Relaxed structures from a DFT study of Fe on In's site at the antiphase boundary on (110) in InP (F-43m)

They can include metastable forms and reference structures, such as a clean host or a free molecule. Learned potentials proposed many of the starting structures, and made any amorphous part.

A guest at one site (FeIn95P96, net moment 5 μB), relaxed in r2SCAN:
192
Lattice="0 11.8138 0 -12.5304 0 0 0 0 33.4291" pbc="T T T"
P -8.372 4.735 1.016
P -4.157 4.735 1.016
P 0.001 4.749 1.007
P -8.355 10.667 1.005
P -4.175 10.667 1.005
In -10.463 3.244 1.107
In -2.066 3.244 1.107
In -6.265 3.284 1.082
In -10.472 9.232 1.107
In -6.265 9.192 1.085
In -2.057 9.232 1.107
P 0.001 10.778 1.169
In -8.384 0.343 3.076
In -4.146 0.343 3.075
Fe 0 0.35 3.099
In -8.359 6.238 3.075
In -4.17 6.238 3.075
In 0.001 6.239 3.075
P -10.575 1.7 3.172
P -1.955 1.7 3.172
P -6.265 1.798 3.171
P -10.446 7.717 3.175
P -6.265 7.704 3.173
P -2.084 7.717 3.175
P 0.001 10.769 4.999
P -8.37 4.745 5.136
P -4.16 4.745 5.136
P 0 4.76 5.144
P -8.353 10.678 5.146
P -4.176 10.678 5.146
In -10.46 3.265 5.226
In -2.069 3.265 5.226
In -10.467 9.247 5.239
In -2.062 9.247 5.239
In -6.265 3.301 5.255
In -6.265 9.208 5.258
In -8.35 0.189 7.325
In -4.179 0.19 7.325
In 0.001 0.172 7.258
P -10.444 1.716 7.338
P -6.265 1.731 7.346
P -2.085 1.716 7.338
In -8.371 6.095 7.306
In -4.158 6.095 7.306
In 0.001 6.097 7.317
P -6.265 7.619 7.335
P -10.452 7.65 7.326
P -2.077 7.65 7.326
P -10.445 2.701 9.326
P -6.265 2.717 9.332
P -2.084 2.701 9.326
In -8.362 4.247 9.35
In -4.168 4.247 9.35
P -10.441 8.612 9.325
P -6.265 8.598 9.328
P -2.089 8.612 9.325
In 0 10.145 9.325
In 0.001 4.244 9.351
In -8.348 10.146 9.352
In -4.182 10.146 9.352
In -10.439 1.129 11.416
In -6.265 1.134 11.42
In -2.09 1.129 11.416
In -10.444 7.036 11.419
In -6.265 7.031 11.421
In -2.086 7.036 11.419
P -8.356 5.568 11.534
P -4.173 5.568 11.534
P 0 5.567 11.534
P -8.35 11.475 11.534
P -4.179 11.475 11.534
P 0.001 11.476 11.509
P -10.442 2.62 13.515
P -6.265 2.624 13.519
P -2.087 2.62 13.515
P -10.441 8.532 13.514
P -6.265 8.528 13.516
P -2.088 8.532 13.514
In -8.355 4.097 13.614
In -4.174 4.097 13.614
In 0 4.097 13.614
In -8.351 10.006 13.613
In -4.178 10.006 13.613
In 0 10.008 13.597
In -10.442 1.147 15.616
In -6.265 1.149 15.618
In -2.088 1.147 15.616
In -10.443 7.057 15.615
In -6.265 7.054 15.617
In -2.087 7.057 15.615
P -8.355 5.579 15.692
P -4.175 5.579 15.692
P 0.001 5.579 15.692
P -8.353 11.485 15.694
P -4.177 11.485 15.694
P 0.001 11.483 15.683
P -10.442 2.624 17.709
P -6.265 2.626 17.71
P -2.087 2.624 17.709
P -10.442 8.532 17.709
P -6.265 8.531 17.71
P -2.088 8.532 17.709
In -8.354 4.102 17.787
In -4.175 4.102 17.787
In 0 4.102 17.787
In -8.353 10.008 17.788
In -4.177 10.008 17.788
In 0 10.009 17.782
In -10.442 1.144 19.79
In -6.265 1.146 19.79
In -2.088 1.144 19.79
In -10.442 7.053 19.79
In -6.265 7.051 19.791
In -2.087 7.053 19.79
P -8.354 5.576 19.887
P -4.175 5.576 19.887
P 0 5.576 19.887
P -8.353 11.483 19.887
P -4.177 11.483 19.887
P 0 11.482 19.885
P -10.442 2.614 21.87
P -6.265 2.616 21.869
P -2.087 2.614 21.87
P -10.442 8.522 21.87
P -6.265 8.521 21.87
P -2.088 8.522 21.87
In -8.354 4.082 21.985
In -4.175 4.082 21.985
In 0 4.082 21.985
In -8.353 9.989 21.984
In -4.177 9.989 21.984
In 0 9.99 21.987
In -10.442 1.29 24.054
In -6.265 1.291 24.053
In -2.088 1.29 24.054
P -8.354 5.658 24.075
P -4.175 5.658 24.075
P 0.001 5.659 24.074
In -10.442 7.199 24.055
In -6.265 7.197 24.054
In -2.088 7.199 24.055
P -8.353 11.565 24.073
P -4.177 11.565 24.073
P 0.001 11.565 24.081
In -10.442 3.141 26.09
In -6.265 3.144 26.088
In -2.087 3.141 26.09
P -8.354 4.681 26.068
P -4.175 4.681 26.068
P 0 4.681 26.067
In -6.265 9.05 26.089
In -10.442 9.051 26.091
In -2.088 9.051 26.091
P -8.352 10.59 26.067
P -4.177 10.59 26.067
P 0 10.589 26.077
In 0 0.349 28.178
In -8.35 0.351 28.159
In -4.179 0.351 28.159
In -8.356 6.258 28.159
In -4.174 6.258 28.159
In 0.001 6.258 28.156
P -10.441 1.817 28.274
P -6.265 1.824 28.274
P -2.088 1.817 28.274
P -10.443 7.727 28.274
P -6.265 7.721 28.269
P -2.086 7.727 28.274
P -8.351 10.664 30.249
P -4.179 10.664 30.249
P -8.359 4.77 30.26
P -4.17 4.77 30.26
P 0.001 4.766 30.254
P 0.001 10.674 30.286
In -10.444 3.288 30.352
In -6.265 3.3 30.352
In -2.086 3.288 30.352
In -10.444 9.195 30.355
In -6.265 9.184 30.352
In -2.085 9.195 30.355
In -8.352 0.33 32.344
In -4.178 0.33 32.344
In 0 0.322 32.406
P -10.442 1.8 32.424
P -6.265 1.807 32.419
P -2.087 1.8 32.424
In -8.37 6.239 32.366
In -4.159 6.239 32.366
In 0 6.241 32.353
P -10.454 7.734 32.446
P -6.265 7.699 32.433
P -2.076 7.734 32.446

A guest at one site (FeIn95P96, net moment 5 μB), relaxed in r2SCAN:
192
Lattice="0 11.8138 0 -12.5304 0 0 0 0 33.4291" pbc="T T T"
P -12.527 4.751 1.017
P -8.356 4.751 1.017
P -4.176 4.758 1.004
P -4.176 10.647 1.017
P -12.52 10.681 1.029
P -8.363 10.681 1.029
In -10.441 3.272 1.135
In -6.264 3.282 1.083
In -2.088 3.282 1.083
In -10.441 9.189 1.092
In -6.281 9.186 1.103
In -2.071 9.186 1.103
In -4.176 0.335 3.079
In -12.498 0.373 3.1
In -8.385 0.373 3.1
In -12.508 6.199 3.12
In -8.375 6.198 3.12
In -4.176 6.234 3.085
P -6.266 1.807 3.178
P -2.086 1.807 3.178
P -10.441 7.704 3.185
P -6.282 7.685 3.19
P -2.07 7.686 3.191
P -10.441 1.905 3.325
P -4.176 10.67 5.149
P -12.383 4.642 5.15
P -8.5 4.642 5.15
P -4.176 4.751 5.151
P -12.527 10.68 5.153
P -8.355 10.68 5.153
Fe -10.442 3.29 5.266
In -6.3 3.308 5.267
In -2.052 3.308 5.267
In -10.441 9.213 5.264
In -6.269 9.211 5.259
In -2.083 9.211 5.259
P -10.442 1.842 7.241
In -12.487 0.235 7.305
In -8.396 0.235 7.305
In -4.177 0.194 7.323
In -12.513 6.06 7.29
In -8.37 6.06 7.29
In -4.176 6.092 7.319
P -10.441 7.623 7.336
P -6.276 7.616 7.324
P -2.077 7.616 7.324
P -6.27 1.726 7.352
P -2.083 1.726 7.352
P -10.442 2.71 9.289
P -6.264 2.707 9.341
P -2.089 2.707 9.341
P -10.442 8.607 9.323
P -6.283 8.611 9.308
P -2.07 8.611 9.308
In -4.177 10.137 9.34
In -12.514 10.166 9.335
In -8.37 10.166 9.335
In -8.352 4.246 9.356
In -4.176 4.247 9.357
In 0 4.246 9.356
In -10.442 1.136 11.396
In -6.261 1.126 11.42
In -2.092 1.126 11.42
In -10.442 7.039 11.42
In -6.271 7.047 11.413
In -2.083 7.047 11.413
P -8.354 5.573 11.535
P -4.177 5.584 11.532
P 0 5.573 11.535
P -12.529 11.479 11.524
P -8.355 11.479 11.524
P -4.177 11.464 11.527
P -10.442 2.624 13.502
P -6.263 2.625 13.514
P -2.091 2.625 13.514
P -10.442 8.533 13.516
P -6.268 8.534 13.514
P -2.086 8.534 13.514
In -8.353 4.099 13.61
In -4.177 4.106 13.608
In 0 4.098 13.61
In -12.529 10.01 13.608
In -8.356 10.01 13.608
In -4.177 10.006 13.613
In -10.442 1.151 15.607
In -6.264 1.152 15.614
In -2.09 1.152 15.614
In -10.442 7.056 15.614
In -6.267 7.057 15.613
In -2.087 7.057 15.613
P -8.354 5.578 15.691
P -4.177 5.582 15.691
P 0 5.578 15.691
P -8.354 11.489 15.688
P -4.177 11.487 15.691
P -0.001 11.489 15.688
P -10.442 2.625 17.704
P -6.265 2.626 17.709
P -2.089 2.626 17.709
P -10.442 8.533 17.707
P -6.267 8.533 17.707
P -2.088 8.533 17.707
In -8.355 4.102 17.785
In -4.177 4.104 17.784
In 0 4.102 17.785
In -8.354 10.01 17.782
In -4.177 10.009 17.785
In 0 10.011 17.782
In -10.443 1.145 19.786
In -6.265 1.145 19.788
In -2.089 1.145 19.788
In -10.443 7.052 19.788
In -6.266 7.052 19.787
In -2.088 7.052 19.787
P -8.355 5.576 19.885
P -4.177 5.577 19.884
P 0 5.576 19.885
P -8.354 11.483 19.883
P -4.177 11.482 19.884
P 0 11.483 19.883
P -10.442 2.613 21.868
P -6.265 2.614 21.868
P -2.089 2.614 21.867
P -10.442 8.521 21.868
P -6.266 8.521 21.868
P -2.088 8.521 21.867
In -8.354 4.082 21.983
In -4.177 4.082 21.981
In 0 4.082 21.982
In -8.354 9.989 21.982
In -4.177 9.988 21.982
In 0 9.989 21.982
In -10.442 1.29 24.053
In -6.265 1.289 24.051
In -2.089 1.289 24.051
P -8.354 5.656 24.073
P -4.177 5.658 24.071
P 0 5.656 24.073
In -10.442 7.196 24.051
In -6.266 7.196 24.051
In -2.088 7.196 24.051
P -8.354 11.564 24.072
P -4.177 11.563 24.072
P 0 11.564 24.072
In -10.442 3.139 26.093
In -6.265 3.141 26.086
In -2.089 3.141 26.086
P -8.354 4.679 26.066
P -4.177 4.681 26.064
P 0 4.679 26.066
In -10.442 9.048 26.087
In -6.267 9.048 26.088
In -2.087 9.048 26.088
P -8.354 10.588 26.066
P -4.177 10.586 26.065
P 0 10.588 26.066
In -4.177 0.348 28.156
In -8.354 0.35 28.157
In 0.001 0.351 28.157
In -8.354 6.252 28.159
In -4.177 6.256 28.155
In 0.001 6.252 28.159
P -10.442 1.819 28.28
P -6.264 1.817 28.269
P -2.089 1.817 28.269
P -10.442 7.721 28.269
P -6.267 7.722 28.27
P -2.087 7.722 28.27
P -4.177 10.663 30.249
P -8.353 4.759 30.257
P -4.177 4.765 30.253
P 0 4.759 30.257
In -10.442 9.192 30.348
In -6.268 9.192 30.349
In -2.085 9.192 30.349
P -12.529 10.669 30.253
P -8.355 10.669 30.253
In -10.442 3.284 30.367
In -6.263 3.285 30.35
In -2.091 3.285 30.35
In -12.527 0.327 32.354
In -8.356 0.327 32.354
In -4.176 0.317 32.353
P -6.263 1.798 32.424
P -2.09 1.798 32.425
In -12.528 6.234 32.357
In -8.356 6.234 32.357
In -4.176 6.245 32.351
P -10.442 7.713 32.428
P -6.271 7.716 32.432
P -2.082 7.716 32.432
P -10.442 1.806 32.453

A guest at one site (FeIn95P96, net moment 5 μB), relaxed in r2SCAN:
192
Lattice="0 11.8138 0 -12.5304 0 0 0 0 33.4291" pbc="T T T"
P -12.391 4.646 0.999
P -8.492 4.646 0.999
P -4.176 4.747 1
P -12.526 10.667 1
P -8.357 10.667 1
P -4.176 10.654 1
Fe -10.441 3.287 1.056
In -6.297 3.29 1.075
In -2.056 3.29 1.075
In -10.441 9.188 1.079
In -6.271 9.186 1.077
In -2.081 9.186 1.077
In -12.5 0.376 3.046
In -8.383 0.375 3.046
P -10.441 1.919 3.008
In -12.508 6.197 3.044
In -8.375 6.196 3.045
In -4.176 0.334 3.067
In -4.176 6.238 3.068
P -6.266 1.808 3.167
P -2.087 1.808 3.167
P -10.441 7.702 3.166
P -6.284 7.688 3.157
P -2.068 7.688 3.157
P -12.528 4.761 5.146
P -8.354 4.761 5.146
P -4.176 4.769 5.148
P -12.517 10.698 5.122
P -8.366 10.698 5.122
P -4.176 10.662 5.133
In -10.442 3.289 5.206
In -10.442 9.214 5.25
In -6.282 9.211 5.237
In -2.071 9.211 5.237
In -6.264 3.301 5.259
In -2.089 3.301 5.259
In -8.354 0.185 7.316
In -4.176 0.179 7.316
In 0.001 0.185 7.316
P -10.442 1.721 7.321
P -6.263 1.722 7.344
P -2.09 1.722 7.343
In -12.528 6.098 7.32
In -8.355 6.099 7.32
In -4.176 6.107 7.32
P -10.442 7.639 7.341
P -6.269 7.641 7.337
P -2.083 7.641 7.337
P -10.441 2.704 9.313
P -6.263 2.705 9.333
P -2.09 2.705 9.333
P -10.442 8.613 9.336
P -6.266 8.612 9.333
P -2.086 8.612 9.333
In -8.353 4.242 9.352
In -4.176 4.248 9.354
In 0 4.242 9.352
In -4.176 10.149 9.357
In -8.353 10.151 9.355
In 0 10.151 9.355
In -10.441 1.134 11.415
In -6.264 1.132 11.424
In -2.089 1.132 11.424
In -10.442 7.035 11.423
In -6.266 7.035 11.422
In -2.086 7.035 11.422
P -8.354 5.566 11.536
P -4.176 5.57 11.538
P 0.001 5.566 11.536
P -8.353 11.479 11.536
P -4.176 11.476 11.539
P 0.001 11.479 11.536
P -10.442 2.624 13.517
P -6.264 2.625 13.522
P -2.088 2.625 13.522
P -10.442 8.531 13.519
P -6.266 8.531 13.519
P -2.087 8.531 13.519
In -8.353 4.099 13.618
In -4.176 4.1 13.618
In 0.001 4.099 13.617
In -8.354 10.008 13.615
In -4.176 10.005 13.617
In 0.001 10.008 13.615
In -10.442 1.15 15.619
In -6.264 1.149 15.62
In -2.088 1.149 15.62
In -10.442 7.057 15.62
In -6.266 7.057 15.62
In -2.087 7.057 15.62
P -8.354 5.58 15.697
P -4.176 5.581 15.697
P 0.001 5.58 15.697
P -8.353 11.487 15.696
P -4.176 11.486 15.697
P 0.001 11.487 15.696
P -10.441 2.625 17.715
P -6.264 2.626 17.714
P -2.088 2.626 17.714
P -10.441 8.533 17.714
P -6.265 8.533 17.714
P -2.087 8.533 17.714
In -8.353 4.103 17.791
In -4.176 4.104 17.791
In 0.001 4.103 17.791
In -8.354 10.01 17.791
In -4.176 10.009 17.791
In 0.001 10.01 17.791
In -10.441 1.146 19.797
In -6.264 1.145 19.793
In -2.088 1.145 19.793
In -10.441 7.053 19.794
In -6.265 7.053 19.794
In -2.087 7.053 19.794
P -8.354 5.577 19.891
P -4.176 5.578 19.89
P 0.001 5.577 19.891
P -8.353 11.484 19.891
P -4.176 11.483 19.89
P 0.001 11.484 19.891
P -10.441 2.615 21.88
P -6.264 2.615 21.872
P -2.088 2.615 21.872
P -10.441 8.522 21.875
P -6.266 8.522 21.875
P -2.087 8.522 21.875
In -8.353 4.082 21.989
In -4.176 4.083 21.987
In 0 4.082 21.988
In -8.354 9.991 21.989
In -4.176 9.989 21.988
In 0.001 9.991 21.989
In -10.441 1.292 24.066
In -6.263 1.292 24.056
In -2.089 1.292 24.056
P -12.529 5.655 24.08
P -8.354 5.655 24.08
P -4.176 5.659 24.077
In -10.441 7.195 24.057
In -6.266 7.196 24.057
In -2.086 7.196 24.057
P -8.353 11.568 24.079
P -4.176 11.564 24.077
P 0.001 11.567 24.079
In -10.441 3.14 26.112
In -6.261 3.142 26.092
In -2.091 3.142 26.092
P -8.353 4.679 26.074
P -4.176 4.687 26.072
P 0 4.679 26.074
In -10.441 9.048 26.09
In -6.267 9.048 26.092
In -2.085 9.048 26.093
P -12.529 10.588 26.071
P -8.354 10.588 26.071
P -4.176 10.583 26.068
In -12.529 0.347 28.163
In -8.354 0.347 28.163
In -4.176 0.338 28.163
In -12.528 6.256 28.164
In -8.355 6.256 28.164
In -4.176 6.267 28.161
P -10.441 1.814 28.298
P -6.262 1.809 28.27
P -2.09 1.809 28.27
P -10.441 7.726 28.274
P -6.271 7.73 28.278
P -2.082 7.73 28.278
P -4.176 4.761 30.245
In -6.264 3.285 30.344
In -2.088 3.285 30.344
P -12.528 4.754 30.254
P -8.355 4.754 30.254
P -12.519 10.684 30.271
P -8.363 10.684 30.271
P -4.176 10.652 30.259
In -10.442 3.279 30.391
In -10.441 9.193 30.355
In -6.28 9.192 30.366
In -2.072 9.192 30.365
In -4.176 0.327 32.346
In -4.176 6.233 32.346
In -12.503 0.365 32.365
In -8.38 0.366 32.365
P -6.265 1.805 32.419
P -2.087 1.805 32.419
In -12.511 6.199 32.374
In -8.372 6.199 32.374
P -10.441 7.702 32.425
P -6.281 7.687 32.432
P -2.071 7.687 32.432
P -10.442 1.902 32.558
